Relaxed point defects in Ti2GeSi3 (C2221)

Each is one defect in a periodic cell, named by the atoms that it adds and removes. Nearby atoms may have rearranged, and its site needn't be the most stable one. Unless it was free, the lattice is the bulk crystal's, which may come from another functional.

Co in place of one Ti atom (CoGe8Si24Ti15), relaxed in PBEsol:
48
Lattice="4.8171 8.2724 0 4.8171 -8.2724 0 -4.8171 0 -8.5592" pbc="T T T"
Ti -1.212 4.141 -8.555
Si 1.243 -2.79 -8.532
Si -1.091 1.441 -8.494
Si 3.641 1.37 -8.549
Si 1.223 5.499 -8.537
Ge -2.441 -0.687 -6.53
Si 4.835 0.721 -6.451
Ti 2.406 -6.183 -6.411
Ge 0.001 -4.851 -6.419
Si 2.41 -3.428 -6.413
Ti -0.019 -2.04 -6.434
Ge 2.427 -0.695 -6.422
Si 0.006 0.697 -6.405
Ti 2.432 2.062 -6.431
Ge 0.008 3.439 -6.413
Si 2.407 4.876 -6.427
Ti 0.002 6.196 -6.409
Si 3.585 -5.521 -4.257
Ti 1.218 -4.136 -4.28
Si 3.585 -2.751 -4.302
Si 6.015 -1.348 -4.275
Ti -1.199 0.004 -4.29
Ti 3.618 -0.004 -4.269
Si 1.198 1.348 -4.284
Si 5.985 1.345 -4.311
Ti 1.225 4.136 -4.28
Si 3.582 5.504 -4.31
Si 1.168 -1.345 -4.248
Si 3.582 2.768 -4.249
Si 4.823 -0.697 -2.154
Ti 0.002 2.077 -2.15
Si 2.41 -4.845 -2.146
Ge 4.825 -3.439 -2.146
Ti 2.406 -2.089 -2.148
Si 0.018 -0.721 -2.108
Ge 7.244 0.695 -2.137
Ti 4.798 2.04 -2.125
Si 2.407 3.397 -2.132
Ge 4.818 4.851 -2.141
Ti 2.432 6.21 -2.128
Ge 2.376 0.687 -2.029
Si 3.726 -1.441 -0.065
Si 6.04 -5.499 -0.022
Ti 3.605 -4.141 -0.004
Si 8.458 -1.37 -0.01
Co 0.952 0 0
Ti 6.007 0 0
Si 6.061 2.79 -0.028

Co in place of one Ge atom (CoGe7Si24Ti16, net moment 0.5 μB), relaxed in PBEsol:
48
Lattice="4.8171 8.2724 0 4.8171 -8.2724 0 -4.8171 0 -8.5592" pbc="T T T"
Si 1.224 -2.758 -8.554
Ti -1.222 4.139 -8.555
Si 1.133 -5.459 -8.511
Ti -3.627 -0.012 -8.55
Si -1.193 1.383 -8.526
Si 3.658 1.385 -8.544
Si 1.272 5.489 -8.493
Si 2.252 -3.533 -6.47
Ti 2.392 -6.187 -6.413
Co 0 -4.882 -6.419
Ti 0 -2.083 -6.419
Ti 4.817 -2.06 -6.419
Ge -2.43 -0.697 -6.407
Ge 2.43 -0.697 -6.431
Si 0 0.695 -6.419
Si 4.817 0.91 -6.419
Ti 2.425 2.086 -6.426
Ge 0 3.458 -6.419
Si 2.565 4.74 -6.369
Si 3.582 -5.497 -4.258
Ti 1.198 -4.145 -4.264
Si 3.545 -2.784 -4.345
Si 1.179 -1.371 -4.262
Si 5.982 -1.384 -4.255
Ti -1.189 0.008 -4.279
Ti 3.627 -0.012 -4.289
Si 1.193 1.383 -4.313
Si 5.976 1.385 -4.294
Si 3.684 2.813 -4.328
Ti 1.222 4.139 -4.284
Si 3.594 5.514 -4.285
Ge 4.815 -3.436 -2.164
Ti 0.003 2.059 -2.155
Si 2.409 -4.865 -2.14
Ti 2.409 -2.084 -2.14
Si 0.001 -0.704 -2.139
Si 4.817 -0.704 -2.141
Ge 2.409 0.699 -2.14
Ge 7.226 0.693 -2.14
Ti 4.814 2.059 -2.124
Si 2.409 3.389 -2.14
Ge 4.82 4.837 -2.115
Ti 2.409 6.203 -2.14
Ti 3.619 -4.145 -0.015
Si 3.639 -1.371 -0.017
Si 8.47 -1.384 -0.025
Ti 6.006 0.008 0
Si 6.052 2.775 -0.022

Co in place of one Si atom (CoGe8Si23Ti16, net moment 0.4 μB), relaxed in PBEsol:
48
Lattice="4.8171 8.2724 0 4.8171 -8.2724 0 -4.8171 0 -8.5592" pbc="T T T"
Ti -1.215 -4.121 -8.553
Ti 1.191 -0.008 -8.556
Si 1.225 -2.76 -8.532
Si 3.722 1.343 -8.493
Si -1.178 1.359 -8.528
Si 1.235 5.507 -8.527
Ge 2.53 -0.621 -6.458
Ti 2.396 -6.204 -6.424
Ge 0 -4.97 -6.419
Si 2.394 -3.425 -6.426
Ti 0 -2.059 -6.419
Ti 4.817 -2.051 -6.419
Ge -2.53 -0.621 -6.381
Si 0 0.693 -6.419
Co 4.817 0.757 -6.419
Ti 2.421 2.068 -6.415
Ge 0 3.45 -6.419
Si 2.423 4.847 -6.413
Si 3.567 -5.522 -4.26
Ti 1.215 -4.121 -4.286
Si 3.582 -2.766 -4.312
Si 1.2 -1.355 -4.28
Ti -1.191 -0.008 -4.283
Ti 3.631 0.003 -4.251
Si 5.912 1.343 -4.346
Si 1.178 1.359 -4.311
Ti 1.216 4.127 -4.28
Si 3.592 5.513 -4.307
Si 5.988 -1.374 -4.237
Si 3.599 2.758 -4.243
Si -0.002 -0.712 -2.161
Ti 0 2.061 -2.158
Si 2.409 -4.846 -2.14
Ge 4.819 -3.445 -2.138
Ti 2.409 -2.069 -2.14
Si 4.819 -0.712 -2.118
Ge 2.409 0.715 -2.14
Ge 7.226 0.719 -2.14
Ti 4.817 2.061 -2.122
Si 2.409 3.431 -2.14
Ge 4.816 4.827 -2.141
Ti 2.409 6.19 -2.14
Si 6.035 -5.515 -0.037
Si 3.617 -1.355 0
Si 8.463 -1.374 -0.042
Ti 1.186 0.003 -0.029
Si 6.067 2.751 -0.019
Ti 3.601 4.127 0
